Relaxed structures: I4/mmm TiAl3(001) on Pm-3m ScF3(100)

9 cells of TiAl3(001) on 8 of ScF3(100), with [010] along [011]; the film is strained by −0.4% and −0.4% in the plane and +0.2% along its normal. The learned potential PET-MAD placed the film on the substrate, for up to three pairs of terminations. DFT then relaxed up to 6 Å on each side of the interface, with the rest of the substrate held and the rest of the film rigid, and the same atoms of each slab alone.

The interface (81 Al, 120 F, 40 Sc and 27 Ti atoms), relaxed in r2SCAN+rVV10:
268
Lattice="8.0631 8.0631 0 -8.0631 8.0631 0 0 0 46.08" pbc="T T F"
F 0.011 0.033 6.862
F -4.021 4.065 6.862
F 4.042 4.065 6.862
F 0.011 8.096 6.862
Sc 4.031 4.031 8.691
Sc -0.001 8.062 8.691
Sc 8.062 8.062 8.691
Sc 4.031 12.094 8.691
F 0.006 2.064 8.793
F -1.969 4.018 8.794
F 1.966 4.043 8.774
F -0.019 5.997 8.768
F -4.025 6.095 8.793
F 4.038 6.095 8.793
F -6 8.05 8.794
F 2.063 8.05 8.794
F -2.065 8.074 8.774
F 5.998 8.074 8.774
F -4.051 10.029 8.768
F 4.012 10.029 8.768
F 0.006 10.127 8.793
F -1.969 12.081 8.794
F 1.966 12.106 8.774
F -0.02 14.061 8.768
Sc -0.001 4.03 8.992
Sc -4.033 8.062 8.992
Sc 4.03 8.062 8.992
Sc -0.001 12.094 8.992
F 0.004 4.041 10.915
F 4.026 4.034 10.886
F -4.028 8.072 10.915
F -0.006 8.066 10.886
F 4.036 8.072 10.915
F 8.057 8.066 10.886
F 0.004 12.104 10.915
F 4.026 12.097 10.886
Sc 0 0 12.908
F 0 2.016 12.908
Sc -4.032 4.032 12.908
F -2.016 4.032 12.908
Sc 0 4.032 12.908
F 2.016 4.032 12.908
Sc 4.032 4.032 12.908
F -4.032 6.047 12.908
F 0 6.047 12.908
F 4.032 6.047 12.908
F -6.047 8.063 12.908
Sc -4.032 8.063 12.908
F -2.016 8.063 12.908
Sc 0 8.063 12.908
F 2.016 8.063 12.908
Sc 4.032 8.063 12.908
F 6.047 8.063 12.908
F -4.032 10.079 12.908
F 0 10.079 12.908
F 4.032 10.079 12.908
F -2.016 12.095 12.908
Sc 0 12.095 12.908
F 2.016 12.095 12.908
F 0 14.111 12.908
F 0 0 14.923
F -4.032 4.032 14.923
F 0 4.032 14.923
F 4.032 4.032 14.923
F -4.032 8.063 14.923
F 0 8.063 14.923
F 4.032 8.063 14.923
F 0 12.095 14.923
Sc 0 0 16.939
F 0 2.016 16.939
Sc -4.032 4.032 16.939
F -2.016 4.032 16.939
Sc 0 4.032 16.939
F 2.016 4.032 16.939
Sc 4.032 4.032 16.939
F -4.032 6.047 16.939
F 0 6.047 16.939
F 4.032 6.047 16.939
F -6.047 8.063 16.939
Sc -4.032 8.063 16.939
F -2.016 8.063 16.939
Sc 0 8.063 16.939
F 2.016 8.063 16.939
Sc 4.032 8.063 16.939
F 6.047 8.063 16.939
F -4.032 10.079 16.939
F 0 10.079 16.939
F 4.032 10.079 16.939
F -2.016 12.095 16.939
Sc 0 12.095 16.939
F 2.016 12.095 16.939
F 0 14.111 16.939
F 0 0 18.955
F -4.032 4.032 18.955
F 0 4.032 18.955
F 4.032 4.032 18.955
F -4.032 8.063 18.955
F 0 8.063 18.955
F 4.032 8.063 18.955
F 0 12.095 18.955
Sc 0 0 20.971
F 0 2.016 20.971
Sc -4.032 4.032 20.971
F -2.016 4.032 20.971
Sc 0 4.032 20.971
F 2.016 4.032 20.971
Sc 4.032 4.032 20.971
F -4.032 6.047 20.971
F 0 6.047 20.971
F 4.032 6.047 20.971
F -6.047 8.063 20.971
Sc -4.032 8.063 20.971
F -2.016 8.063 20.971
Sc 0 8.063 20.971
F 2.016 8.063 20.971
Sc 4.032 8.063 20.971
F 6.047 8.063 20.971
F -4.032 10.079 20.971
F 0 10.079 20.971
F 4.032 10.079 20.971
F -2.016 12.095 20.971
Sc 0 12.095 20.971
F 2.016 12.095 20.971
F 0 14.111 20.971
F -0.062 3.972 22.96
F -4.007 8.087 22.963
F -0.085 8.141 23.003
F 4.089 8.122 22.962
F 7.97 8.149 23.01
F -3.962 12.018 23.004
F 4.11 12.009 23.011
F -0.026 12.066 22.962
F 2.049 3.998 24.811
F -4.004 6 24.844
F 4.039 6.006 24.806
F -0.023 6.089 24.803
F -6.101 8.118 24.835
F 1.966 8.101 24.8
F -0.041 14.156 24.836
Sc 0.032 4.071 24.935
Sc -4.071 8.033 24.947
Sc 3.983 8.023 24.936
F 2.054 12.042 24.852
Sc 0.022 12.125 24.944
Sc -0.031 8.086 25.032
Sc 8.029 8.089 25.032
Sc -4.016 12.071 25.033
Sc 4.051 12.067 25.031
F -0.024 2.047 25.136
F -1.992 4.031 25.131
F -2.048 8.06 25.085
F 6.007 8.06 25.139
F 4.04 10.046 25.136
F -4.026 10.054 25.079
F -0.023 10.104 25.081
F -2 12.099 25.073
F 0.399 4.456 26.846
F 3.583 7.642 26.844
F -4.467 7.651 26.851
F 0.384 12.505 26.853
Al 0.587 7.445 28.544
Al 0.626 4.701 28.608
Al 3.373 4.66 28.55
Al -4.743 7.395 28.611
Al 3.331 7.405 28.605
Al -2.055 10.085 28.576
Al 6.01 10.085 28.625
Al 0.637 12.775 28.613
Al 3.314 12.783 28.578
Al 0.646 15.45 28.565
Al 0.679 1.942 28.673
Al -2.131 4.756 28.671
Al -1.981 7.437 28.665
Al 6.09 7.352 28.675
Al 0.593 10.012 28.663
Al -4.703 10.157 28.661
Al 3.276 10.163 28.673
Al -2.125 12.732 28.659
Ti 1.978 6.053 30.536
Ti -0.708 3.367 30.564
Ti -3.409 6.082 30.624
Ti -6.057 8.729 30.624
Ti 4.664 8.739 30.563
Ti 1.949 11.44 30.623
Ti -0.698 14.088 30.623
Al 2 3.365 30.698
Al 4.666 6.03 30.697
Al -0.709 6.075 30.699
Ti -0.712 8.742 30.712
Al 1.956 8.74 30.698
Al 7.375 8.719 30.713
Al -3.374 8.765 30.685
Ti -3.395 11.426 30.714
Al -0.734 11.405 30.684
Al 4.645 11.45 30.713
Al 1.978 14.117 30.701
Al 0.636 2.02 32.775
Al -2.056 4.711 32.775
Al 0.633 4.708 32.76
Al 3.317 4.714 32.774
Al -4.736 7.403 32.774
Al -2.054 7.399 32.786
Al 0.638 7.392 32.774
Al 3.322 7.398 32.76
Al 6.01 7.394 32.775
Al -4.74 10.085 32.786
Al -2.054 10.085 32.798
Al 0.631 10.084 32.785
Al 3.319 10.086 32.775
Al 6.009 10.085 32.768
Al -2.055 12.77 32.785
Al 0.627 12.766 32.774
Al 3.32 12.773 32.777
Al 0.634 15.459 32.777
Ti 1.978 3.365 34.9
Ti -0.71 6.053 34.9
Ti 4.665 6.053 34.9
Ti -3.398 8.741 34.9
Ti 1.978 8.741 34.9
Ti 7.353 8.741 34.9
Ti -0.71 11.428 34.9
Ti 4.665 11.428 34.9
Ti 1.978 14.116 34.9
Al -0.713 3.365 34.962
Al -3.4 6.053 34.962
Al 1.975 6.053 34.962
Al -6.088 8.741 34.962
Al -0.713 8.741 34.962
Al 4.663 8.741 34.962
Al -3.4 11.429 34.962
Al 1.975 11.429 34.962
Al -0.713 14.116 34.962
Al 0.631 2.023 37.102
Al -2.056 4.71 37.102
Al 0.631 4.71 37.101
Al 3.319 4.71 37.102
Al -4.744 7.398 37.102
Al -2.056 7.397 37.101
Al 0.631 7.398 37.102
Al 3.319 7.397 37.101
Al 6.007 7.398 37.102
Al -4.744 10.085 37.101
Al -2.056 10.086 37.102
Al 0.631 10.085 37.101
Al 3.319 10.086 37.102
Al 6.007 10.085 37.101
Al -2.056 12.773 37.101
Al 0.631 12.774 37.102
Al 3.319 12.773 37.101
Al 0.631 15.46 37.101
Ti -0.715 3.363 39.154
Ti -3.402 6.051 39.154
Ti 1.973 6.051 39.154
Ti -6.09 8.739 39.154
Ti -0.715 8.739 39.154
Ti 4.661 8.739 39.154
Ti -3.402 11.426 39.154
Ti 1.973 11.426 39.154
Ti -0.715 14.114 39.154
Al 1.972 3.363 39.255
Al -0.716 6.051 39.255
Al 4.66 6.051 39.255
Al -3.403 8.739 39.255
Al 1.972 8.739 39.255
Al 7.347 8.739 39.255
Al -0.716 11.427 39.255
Al 4.66 11.427 39.255
Al 1.972 14.114 39.255

The strained slab of I4/mmm TiAl3(001) alone (81 Al and 27 Ti atoms), relaxed in r2SCAN+rVV10:
108
Lattice="8.0631 8.0631 0 -8.0631 8.0631 0 0 0 24" pbc="T T F"
Al 0.626 2.02 6.687
Al -2.062 4.708 6.687
Al 0.626 4.708 6.687
Al 3.313 4.708 6.687
Al -4.75 7.396 6.687
Al -2.062 7.396 6.687
Al 0.626 7.396 6.687
Al 3.313 7.396 6.687
Al 6.001 7.396 6.687
Al -4.75 10.084 6.687
Al -2.062 10.083 6.687
Al 0.626 10.084 6.687
Al 3.313 10.084 6.687
Al 6.001 10.084 6.687
Al -2.062 12.771 6.687
Al 0.625 12.771 6.687
Al 3.313 12.771 6.687
Al 0.626 15.459 6.687
Ti -0.718 3.364 8.688
Ti -3.406 6.052 8.688
Ti 1.97 6.052 8.688
Ti -6.094 8.74 8.688
Ti -0.718 8.74 8.688
Ti 4.657 8.74 8.688
Ti -3.406 11.427 8.688
Ti 1.97 11.428 8.688
Ti -0.718 14.115 8.688
Al 1.97 3.364 8.79
Al -0.718 6.052 8.79
Al 4.657 6.052 8.79
Al -3.406 8.74 8.79
Al 1.97 8.74 8.79
Al 7.345 8.74 8.79
Al -0.718 11.427 8.79
Al 4.657 11.427 8.79
Al 1.97 14.115 8.79
Al 0.626 2.021 10.845
Al -2.062 4.708 10.845
Al 0.626 4.708 10.845
Al 3.313 4.708 10.845
Al -4.75 7.396 10.845
Al -2.062 7.396 10.845
Al 0.626 7.396 10.845
Al 3.313 7.396 10.845
Al 6.001 7.396 10.845
Al -4.75 10.083 10.845
Al -2.062 10.084 10.845
Al 0.626 10.083 10.845
Al 3.313 10.084 10.845
Al 6.001 10.083 10.845
Al -2.062 12.771 10.845
Al 0.626 12.771 10.845
Al 3.314 12.771 10.845
Al 0.626 15.459 10.845
Al -0.72 3.364 13.031
Ti 1.97 3.364 12.969
Al -3.407 6.052 13.031
Ti -0.717 6.052 12.969
Al 1.968 6.052 13.031
Ti 4.658 6.052 12.969
Al -6.095 8.74 13.031
Ti -3.405 8.739 12.969
Al -0.72 8.74 13.031
Ti 1.971 8.739 12.969
Al 4.656 8.74 13.031
Ti 7.346 8.739 12.969
Al -3.407 11.427 13.031
Ti -0.717 11.427 12.969
Al 1.968 11.427 13.031
Ti 4.658 11.427 12.969
Al -0.72 14.115 13.031
Ti 1.971 14.115 12.969
Al 0.624 2.021 15.171
Al -2.063 4.709 15.171
Al 0.624 4.708 15.171
Al 3.312 4.709 15.171
Al -4.751 7.397 15.171
Al -2.063 7.396 15.171
Al 0.624 7.397 15.171
Al 3.312 7.396 15.171
Al 6 7.397 15.171
Al -4.751 10.084 15.171
Al -2.063 10.085 15.171
Al 0.624 10.084 15.171
Al 3.312 10.085 15.171
Al 6 10.084 15.171
Al -2.063 12.771 15.171
Al 0.624 12.772 15.171
Al 3.312 12.771 15.171
Al 0.624 15.459 15.171
Ti -0.722 3.362 17.223
Ti -3.409 6.05 17.223
Ti 1.966 6.05 17.223
Ti -6.097 8.737 17.223
Ti -0.722 8.737 17.223
Ti 4.654 8.737 17.223
Ti -3.409 11.425 17.223
Ti 1.966 11.425 17.223
Ti -0.722 14.113 17.223
Al 1.965 3.362 17.325
Al -0.723 6.05 17.325
Al 4.653 6.05 17.325
Al -3.41 8.738 17.325
Al 1.965 8.738 17.325
Al 7.34 8.738 17.325
Al -0.723 11.425 17.325
Al 4.653 11.425 17.325
Al 1.965 14.113 17.325

The interface (81 Al, 120 F, 40 Sc and 27 Ti atoms), relaxed in r2SCAN+rVV10:
268
Lattice="8.0631 8.0631 0 -8.0631 8.0631 0 0 0 46.08" pbc="T T F"
F 0.011 0.033 6.804
F -4.021 4.065 6.804
F 4.042 4.065 6.804
F 0.011 8.096 6.804
Sc 4.031 4.031 8.634
Sc -0.001 8.062 8.634
Sc 8.062 8.062 8.634
Sc 4.031 12.094 8.634
F 0.006 2.064 8.736
F -1.969 4.018 8.737
F 1.966 4.043 8.717
F -0.019 5.997 8.71
F -4.025 6.095 8.736
F 4.038 6.095 8.736
F -6 8.05 8.737
F 2.063 8.05 8.737
F -2.065 8.074 8.717
F 5.998 8.074 8.717
F -4.051 10.029 8.71
F 4.012 10.029 8.71
F 0.006 10.127 8.736
F -1.969 12.081 8.737
F 1.966 12.106 8.717
F -0.02 14.061 8.71
Sc -0.001 4.03 8.934
Sc -4.033 8.062 8.934
Sc 4.03 8.062 8.934
Sc -0.001 12.094 8.934
F 4.026 4.034 10.829
F -0.006 8.066 10.829
F 8.057 8.066 10.829
F 4.026 12.097 10.829
F 0.004 4.041 10.858
F -4.028 8.072 10.858
F 4.036 8.072 10.858
F 0.004 12.104 10.858
Sc 0 0 12.85
F 0 2.016 12.85
Sc -4.032 4.032 12.85
F -2.016 4.032 12.85
Sc 0 4.032 12.85
F 2.016 4.032 12.85
Sc 4.032 4.032 12.85
F -4.032 6.047 12.85
F 0 6.047 12.85
F 4.032 6.047 12.85
F -6.047 8.063 12.85
Sc -4.032 8.063 12.85
F -2.016 8.063 12.85
Sc 0 8.063 12.85
F 2.016 8.063 12.85
Sc 4.032 8.063 12.85
F 6.047 8.063 12.85
F -4.032 10.079 12.85
F 0 10.079 12.85
F 4.032 10.079 12.85
F -2.016 12.095 12.85
Sc 0 12.095 12.85
F 2.016 12.095 12.85
F 0 14.111 12.85
F 0 0 14.866
F -4.032 4.032 14.866
F 0 4.032 14.866
F 4.032 4.032 14.866
F -4.032 8.063 14.866
F 0 8.063 14.866
F 4.032 8.063 14.866
F 0 12.095 14.866
Sc 0 0 16.882
F 0 2.016 16.882
Sc -4.032 4.032 16.882
F -2.016 4.032 16.882
Sc 0 4.032 16.882
F 2.016 4.032 16.882
Sc 4.032 4.032 16.882
F -4.032 6.047 16.882
F 0 6.047 16.882
F 4.032 6.047 16.882
F -6.047 8.063 16.882
Sc -4.032 8.063 16.882
F -2.016 8.063 16.882
Sc 0 8.063 16.882
F 2.016 8.063 16.882
Sc 4.032 8.063 16.882
F 6.047 8.063 16.882
F -4.032 10.079 16.882
F 0 10.079 16.882
F 4.032 10.079 16.882
F -2.016 12.095 16.882
Sc 0 12.095 16.882
F 2.016 12.095 16.882
F 0 14.111 16.882
F 0 0 18.897
F -4.032 4.032 18.897
F 0 4.032 18.897
F 4.032 4.032 18.897
F -4.032 8.063 18.897
F 0 8.063 18.897
F 4.032 8.063 18.897
F 0 12.095 18.897
Sc 0 0 20.913
F 0 2.016 20.913
Sc -4.032 4.032 20.913
F -2.016 4.032 20.913
Sc 0 4.032 20.913
F 2.016 4.032 20.913
Sc 4.032 4.032 20.913
F -4.032 6.047 20.913
F 0 6.047 20.913
F 4.032 6.047 20.913
F -6.047 8.063 20.913
Sc -4.032 8.063 20.913
F -2.016 8.063 20.913
Sc 0 8.063 20.913
F 2.016 8.063 20.913
Sc 4.032 8.063 20.913
F 6.047 8.063 20.913
F -4.032 10.079 20.913
F 0 10.079 20.913
F 4.032 10.079 20.913
F -2.016 12.095 20.913
Sc 0 12.095 20.913
F 2.016 12.095 20.913
F 0 14.111 20.913
F 0.073 4.026 22.912
F 4.024 7.995 22.908
F -4.027 8.132 22.91
F -0.064 12.101 22.906
F 3.999 12.091 22.862
F 4.025 4.03 22.973
F -0.016 8.055 22.968
F 8.05 8.066 22.968
F -2.055 3.908 24.574
F -3.904 6.013 24.603
F 3.912 10.11 24.615
F 2.043 12.217 24.641
Sc 4.028 12.094 24.829
Sc -0.048 4.023 24.909
Sc -4.04 8.025 24.905
Sc 4.013 8.094 24.902
Sc 0.022 12.097 24.898
F 0.08 2 25.03
Sc 4.021 4.028 25.006
F 1.992 4.078 25.004
F -0.06 6.053 24.985
F 4.07 6.057 24.997
F -6.069 8.011 24.957
F 1.989 7.97 25.002
Sc -0.014 8.061 24.995
F 6.042 8.108 24.982
Sc 8.05 8.059 24.995
F -2.017 8.155 25.038
F -4.094 10.063 24.999
F 0.038 10.067 24.956
F -2.014 12.041 24.993
F -0.105 14.12 25.01
F -0.814 4.042 26.733
F -4.103 7.294 26.738
F 4.005 8.798 26.743
F 0.693 12.063 26.747
Ti -1.379 4.013 28.611
Ti -4.108 6.739 28.616
Ti 3.956 9.351 28.62
Ti 1.233 12.075 28.625
Al 3.96 12.077 28.656
Ti 1.262 1.323 28.752
Al 1.335 4.012 28.792
Ti 3.955 4.013 28.773
Al 3.953 6.634 28.787
Al -1.405 6.716 28.785
Ti 1.264 6.705 28.752
Ti 6.647 6.704 28.751
Ti -1.418 9.383 28.751
Al 1.252 9.369 28.768
Al 6.661 9.374 28.782
Al -4.11 9.455 28.788
Al -1.486 12.075 28.782
Al 1.25 14.781 28.772
Al -2.771 5.35 30.84
Al -0.075 5.359 30.849
Al -5.456 8.044 30.849
Al 2.608 8.044 30.85
Al 5.301 8.042 30.849
Al -0.078 10.729 30.849
Al 2.615 10.737 30.842
Al 5.292 10.737 30.841
Al -0.078 13.422 30.85
Al 2.616 13.414 30.842
Al -0.076 2.666 30.85
Al 2.609 2.666 30.864
Al 2.61 5.359 30.864
Al 5.302 5.358 30.862
Al -2.763 8.046 30.85
Al -0.076 8.046 30.854
Al 7.987 8.043 30.854
Al -2.761 10.73 30.863
Al 1.264 1.322 32.992
Al -1.422 4.012 32.982
Ti 1.263 4.013 33.002
Al 3.954 4.012 32.984
Al -4.109 6.699 32.982
Ti -1.423 6.698 32.999
Al 1.265 6.703 32.992
Ti 3.955 6.704 33.003
Al 6.645 6.702 32.992
Ti -4.109 9.384 33.002
Al -1.419 9.386 32.992
Ti 1.269 9.39 32.999
Al 3.954 9.389 32.983
Ti 6.64 9.39 32.999
Ti -1.418 12.075 33.003
Al 1.267 12.075 32.983
Ti 3.955 12.076 32.976
Ti 1.269 14.761 32.999
Al -0.077 2.669 35.132
Al 2.611 2.668 35.134
Al -2.765 5.356 35.132
Al -0.077 5.356 35.134
Al 2.611 5.356 35.132
Al 5.299 5.356 35.134
Al -5.452 8.044 35.132
Al -2.764 8.044 35.134
Al -0.077 8.044 35.132
Al 2.611 8.044 35.134
Al 5.298 8.044 35.132
Al 7.987 8.044 35.134
Al -2.765 10.732 35.132
Al -0.077 10.731 35.134
Al 2.611 10.732 35.132
Al 5.299 10.732 35.134
Al -0.077 13.419 35.132
Al 2.611 13.419 35.134
Al 1.264 4.013 37.225
Al -1.424 6.701 37.225
Al 3.952 6.701 37.225
Al -4.111 9.389 37.225
Al 1.264 9.389 37.225
Al 6.64 9.389 37.225
Al -1.424 12.076 37.225
Al 3.952 12.076 37.225
Al 1.264 14.764 37.225
Ti 1.266 1.325 37.282
Ti -1.422 4.012 37.282
Ti 3.954 4.012 37.282
Ti -4.11 6.7 37.282
Ti 1.266 6.7 37.282
Ti 6.641 6.7 37.282
Ti -1.422 9.388 37.282
Ti 3.954 9.388 37.282
Ti 1.266 12.075 37.282
Al -0.079 2.672 39.329
Al 2.609 2.67 39.326
Al -2.767 5.36 39.329
Al -0.079 5.358 39.326
Al 2.608 5.36 39.329
Al 5.296 5.358 39.326
Al -5.455 8.048 39.329
Al -2.767 8.045 39.326
Al -0.079 8.048 39.329
Al 2.609 8.045 39.326
Al 5.296 8.048 39.329
Al 7.984 8.045 39.326
Al -2.767 10.736 39.329
Al -0.079 10.733 39.326
Al 2.608 10.736 39.329
Al 5.296 10.733 39.326
Al -0.079 13.423 39.329
Al 2.609 13.421 39.326

The strained slab of I4/mmm TiAl3(001) alone (81 Al and 27 Ti atoms), relaxed in r2SCAN+rVV10:
108
Lattice="8.0631 8.0631 0 -8.0631 8.0631 0 0 0 24" pbc="T T F"
Al 1.246 4.008 6.637
Al -1.446 6.689 6.63
Al 3.93 6.693 6.639
Al -4.123 9.381 6.638
Al 1.251 9.384 6.631
Al 6.628 9.377 6.633
Al -1.442 12.065 6.634
Al 3.935 12.068 6.636
Al 1.241 14.759 6.635
Ti 1.25 1.321 6.738
Ti -1.44 4.001 6.738
Ti 3.934 4.005 6.739
Ti -4.132 6.694 6.739
Ti 1.238 6.697 6.738
Ti 6.618 6.69 6.737
Ti -1.433 9.375 6.737
Ti 3.941 9.38 6.738
Ti 1.243 12.071 6.738
Al -0.096 2.662 8.822
Al 2.592 2.662 8.822
Al -2.786 5.35 8.823
Al 2.589 5.349 8.822
Al 5.277 5.35 8.823
Al -0.098 5.351 8.823
Al -5.472 8.037 8.82
Al -2.784 8.037 8.82
Al -0.097 8.037 8.828
Al 2.59 8.037 8.82
Al 5.278 8.038 8.821
Al 7.966 8.037 8.828
Al -2.784 10.726 8.825
Al -0.096 10.724 8.822
Al 2.592 10.725 8.821
Al 5.28 10.725 8.823
Al -0.098 13.412 8.823
Al 2.59 13.413 8.821
Al -1.441 4.005 10.95
Al -4.129 6.693 10.949
Al 3.935 9.381 10.949
Al 1.247 12.069 10.949
Al 1.248 1.318 10.95
Ti 1.247 4.006 11.009
Al 3.934 4.006 10.952
Ti -1.441 6.693 11.008
Al 1.247 6.693 10.951
Ti 3.934 6.693 11.008
Al 6.621 6.693 10.95
Ti -4.128 9.381 11.008
Al -1.441 9.381 10.95
Ti 1.247 9.381 11.008
Ti 6.623 9.38 11.008
Ti -1.441 12.068 11.008
Ti 3.935 12.069 11.008
Ti 1.246 14.757 11.008
Al -0.097 2.662 13.13
Al 2.591 2.661 13.132
Al -2.785 5.349 13.13
Al -0.096 5.349 13.132
Al 2.591 5.349 13.13
Al 5.279 5.349 13.132
Al -5.472 8.037 13.13
Al -2.784 8.037 13.132
Al -0.097 8.037 13.13
Al 2.591 8.037 13.132
Al 5.278 8.037 13.13
Al 7.967 8.037 13.132
Al -2.785 10.725 13.13
Al -0.096 10.725 13.132
Al 2.591 10.725 13.13
Al 5.279 10.725 13.132
Al -0.097 13.413 13.13
Al 2.591 13.412 13.132
Al 1.244 4.006 15.223
Al -1.443 6.694 15.223
Al 3.932 6.694 15.223
Al -4.131 9.382 15.223
Al 1.244 9.382 15.223
Al 6.62 9.382 15.223
Al -1.443 12.069 15.223
Al 3.932 12.069 15.223
Al 1.244 14.757 15.223
Ti 1.246 1.318 15.28
Ti -1.442 4.005 15.28
Ti 3.934 4.005 15.28
Ti -4.129 6.693 15.28
Ti 1.246 6.693 15.28
Ti 6.621 6.693 15.28
Ti -1.442 9.381 15.28
Ti 3.934 9.381 15.28
Ti 1.246 12.069 15.28
Al -0.099 2.666 17.327
Al 2.589 2.663 17.324
Al -2.787 5.353 17.327
Al -0.099 5.351 17.324
Al 2.588 5.353 17.327
Al 5.277 5.351 17.324
Al -5.475 8.041 17.327
Al -2.786 8.038 17.324
Al -0.099 8.041 17.327
Al 2.589 8.038 17.324
Al 5.276 8.041 17.327
Al 7.964 8.038 17.324
Al -2.787 10.729 17.327
Al -0.099 10.726 17.324
Al 2.588 10.729 17.327
Al 5.277 10.726 17.324
Al -0.099 13.416 17.327
Al 2.589 13.414 17.324
